Relaxed structures: F-43m ZnS(110) on Fd-3m La2Hf2O7(110)

4 cells of ZnS(110) on 1 of La2Hf2O7(110), with [1-10] along [1-10]; the film is strained by +0.0% and +0.0% in the plane and +0.1% along its normal. The learned potential PET-MAD placed the film on the substrate, for up to three pairs of terminations. DFT then relaxed up to 6 Å on each side of the interface, with the rest of the substrate held and the rest of the film rigid, and the same atoms of each slab alone.

The interface (20 Hf, 20 La, 70 O, 40 S and 40 Zn atoms), relaxed in r2SCAN+rVV10:
190
Lattice="7.5917 0 0 0 10.7363 0 0 0 51.84" pbc="T T F"
O 1.687 8.109 6.688
O 5.905 8.106 6.692
La 3.79 9.571 6.897
Hf 7.59 9.229 7.031
O 1.476 0.012 7.248
O 6.118 0.011 7.247
O 3.797 0.723 8.526
La 1.924 6.697 8.659
La 5.668 6.697 8.658
O 3.793 8.301 8.714
Hf 1.805 1.203 8.849
Hf 5.788 1.2 8.849
O 0 2.124 8.779
O 3.796 5.185 8.768
O 0.001 5.505 8.796
O 0.002 8.545 8.843
O 2.256 2.701 10.214
O 5.335 2.703 10.211
O 1.581 10.7 10.351
O 6.01 10.699 10.353
La 7.59 4.045 10.514
Hf 3.795 4.097 10.54
Hf 0 9.323 10.741
La 3.795 9.255 10.755
O 2.236 5.364 11.036
O 5.355 5.362 11.038
O 1.579 8.074 11.027
O 6.014 8.072 11.024
O 3.796 0 12.56
La 1.898 1.342 12.56
La 5.694 1.342 12.56
O 0 2.684 12.56
O 3.796 3.165 12.56
O 0 5.849 12.56
Hf 1.898 6.71 12.56
Hf 5.694 6.71 12.56
O 3.796 7.572 12.56
O 0 10.256 12.56
O 2.238 5.368 14.118
O 5.354 5.368 14.118
O 1.558 8.052 14.118
O 6.034 8.052 14.118
La 0 4.026 14.458
Hf 3.796 4.026 14.458
Hf 0 9.394 14.458
La 3.796 9.394 14.458
O 1.558 0 14.798
O 6.034 0 14.798
O 2.238 2.684 14.798
O 5.354 2.684 14.798
O 3.796 0.481 16.356
Hf 1.898 1.342 16.356
Hf 5.694 1.342 16.356
O 0 2.203 16.356
O 3.796 4.887 16.356
O 0 5.368 16.356
La 1.898 6.71 16.356
La 5.694 6.71 16.356
O 3.796 8.052 16.356
O 0 8.533 16.356
O 1.558 0 17.914
O 6.034 0 17.914
O 2.238 2.684 17.914
O 5.354 2.684 17.914
La 0 4.026 18.254
Hf 3.796 4.026 18.254
Hf 0 9.394 18.254
La 3.796 9.394 18.254
O 2.238 5.368 18.594
O 5.354 5.368 18.594
O 1.558 8.052 18.594
O 6.034 8.052 18.594
La 1.925 1.414 20.128
La 5.667 1.414 20.129
O 0 5.869 20.113
Hf 1.886 6.669 20.146
Hf 5.706 6.669 20.146
O 3.796 0.011 20.15
O 0 2.712 20.183
O 3.796 3.192 20.172
O 3.796 7.569 20.152
O 0 10.241 20.161
O 2.224 5.359 21.69
O 5.368 5.359 21.689
O 1.558 8.032 21.714
O 6.034 8.031 21.715
La 3.796 9.232 21.938
Hf 0 9.309 21.989
La 0.001 4.049 22.205
Hf 3.796 4.118 22.18
O 1.607 10.699 22.328
O 5.985 10.699 22.328
O 2.242 2.722 22.435
O 5.35 2.722 22.435
Hf 1.816 1.235 23.79
Hf 5.776 1.235 23.79
O 0 2.14 23.913
O 3.796 5.174 23.938
O 0 5.534 23.91
O 3.796 8.23 23.996
O 0.001 8.578 23.952
La 1.928 6.687 24.091
La 5.665 6.687 24.091
O 3.796 0.847 24.164
O 1.523 10.714 25.333
O 6.07 10.714 25.333
Hf 0.001 9.378 25.758
La 3.796 9.689 25.8
O 1.666 8.176 26.217
O 5.928 8.176 26.217
S 3.798 5.87 27.717
S 0.003 5.707 27.794
Zn 1.833 7.085 27.851
Zn 5.763 7.085 27.851
S 0.003 0.44 28.015
S 3.799 0.659 28.137
Zn 1.817 1.64 28.541
Zn 5.78 1.64 28.541
Zn 3.799 4.738 29.694
Zn 0.003 4.716 29.812
S 1.904 8.533 29.799
S 5.694 8.533 29.799
Zn 3.799 9.845 29.939
S 1.901 3.346 29.959
S 5.697 3.346 29.96
Zn 0.003 9.833 29.951
S 3.799 5.922 31.745
S 0.004 0.563 31.77
S 3.799 0.552 31.778
Zn 1.91 1.916 31.808
Zn 5.689 1.916 31.808
S 0.003 5.957 31.787
Zn 1.915 7.275 31.764
Zn 5.684 7.275 31.764
S 1.902 3.259 33.675
S 5.698 3.259 33.675
Zn 0.004 4.601 33.675
Zn 3.8 4.601 33.675
S 1.902 8.627 33.675
S 5.698 8.627 33.675
Zn 0.004 9.969 33.675
Zn 3.8 9.969 33.675
S 0.004 0.575 35.577
S 3.8 0.575 35.577
Zn 1.902 1.917 35.577
Zn 5.698 1.917 35.577
S 0.004 5.943 35.577
S 3.8 5.943 35.577
Zn 1.902 7.285 35.577
Zn 5.698 7.285 35.577
S 1.902 3.259 37.478
S 5.698 3.259 37.478
Zn 0.004 4.601 37.478
Zn 3.8 4.601 37.478
S 1.902 8.627 37.478
S 5.698 8.627 37.478
Zn 0.004 9.969 37.478
Zn 3.8 9.969 37.478
S 0.004 0.575 39.379
S 3.8 0.575 39.379
Zn 1.902 1.917 39.379
Zn 5.698 1.917 39.379
S 0.004 5.943 39.379
S 3.8 5.943 39.379
Zn 1.902 7.285 39.379
Zn 5.698 7.285 39.379
S 1.901 3.24 41.299
S 5.697 3.24 41.299
Zn 0.004 4.592 41.251
Zn 3.8 4.592 41.251
S 1.901 8.609 41.299
S 5.697 8.609 41.299
Zn 0.004 9.96 41.251
Zn 3.8 9.96 41.251
S 0.002 0.575 43.159
S 3.798 0.575 43.159
S 0.002 5.943 43.159
S 3.798 5.943 43.159
Zn 1.902 1.922 43.258
Zn 5.697 1.922 43.258
Zn 1.902 7.29 43.258
Zn 5.697 7.29 43.258
Zn 3.795 4.222 44.638
Zn 7.591 4.222 44.638
Zn 3.795 9.59 44.638
Zn 7.591 9.59 44.638
S 1.898 3.165 45.2
S 5.694 3.165 45.2
S 1.898 8.533 45.2
S 5.694 8.533 45.2

The strained slab of F-43m ZnS(110) alone (40 S and 40 Zn atoms), relaxed in r2SCAN+rVV10:
80
Lattice="7.5917 0 0 0 10.7363 0 0 0 30.72" pbc="T T F"
S 0.001 0.487 6.685
S 3.796 0.488 6.686
S 0.001 5.855 6.686
S 3.797 5.855 6.687
Zn 1.898 1.543 7.248
Zn 5.694 1.542 7.248
Zn 1.898 6.91 7.248
Zn 5.694 6.909 7.249
Zn 0.005 4.611 8.629
Zn 3.801 4.612 8.63
Zn 0.005 9.979 8.629
Zn 3.801 9.98 8.629
S 1.902 3.263 8.73
S 5.698 3.263 8.731
S 1.902 8.631 8.731
S 5.697 8.632 8.731
S 0.005 0.56 10.591
S 3.8 0.561 10.591
Zn 1.903 1.911 10.635
Zn 5.699 1.911 10.636
S 0.005 5.928 10.592
S 3.801 5.929 10.592
Zn 1.904 7.279 10.636
Zn 5.7 7.279 10.636
S 1.904 3.265 12.509
S 5.7 3.265 12.509
Zn 0.006 4.607 12.509
Zn 3.802 4.607 12.509
S 1.904 8.633 12.509
S 5.7 8.633 12.509
Zn 0.006 9.975 12.509
Zn 3.802 9.975 12.509
S 0.006 0.581 14.411
S 3.802 0.581 14.411
Zn 1.904 1.923 14.411
Zn 5.7 1.923 14.411
S 0.006 5.949 14.411
S 3.802 5.949 14.411
Zn 1.904 7.291 14.411
Zn 5.7 7.291 14.411
S 1.904 3.265 16.312
S 5.7 3.265 16.312
Zn 0.006 4.607 16.312
Zn 3.802 4.607 16.312
S 1.904 8.633 16.312
S 5.7 8.633 16.312
Zn 0.006 9.975 16.312
Zn 3.802 9.975 16.312
S 0.006 0.581 18.213
S 3.802 0.581 18.213
Zn 1.904 1.923 18.213
Zn 5.7 1.923 18.213
S 0.006 5.949 18.213
S 3.802 5.949 18.213
Zn 1.904 7.291 18.213
Zn 5.7 7.291 18.213
S 1.903 3.247 20.133
S 5.699 3.247 20.133
Zn 0.006 4.599 20.085
Zn 3.802 4.599 20.085
S 1.903 8.615 20.133
S 5.699 8.615 20.133
Zn 0.006 9.967 20.085
Zn 3.802 9.967 20.085
S 0.004 0.581 21.993
S 3.8 0.581 21.993
S 0.004 5.949 21.993
S 3.8 5.949 21.993
Zn 1.903 1.928 22.092
Zn 5.699 1.928 22.092
Zn 1.903 7.297 22.092
Zn 5.699 7.297 22.092
Zn 0.001 4.228 23.472
Zn 3.797 4.228 23.472
Zn 0.001 9.597 23.472
Zn 3.797 9.597 23.472
S 1.9 3.172 24.035
S 5.696 3.172 24.035
S 1.9 8.54 24.035
S 5.696 8.54 24.035
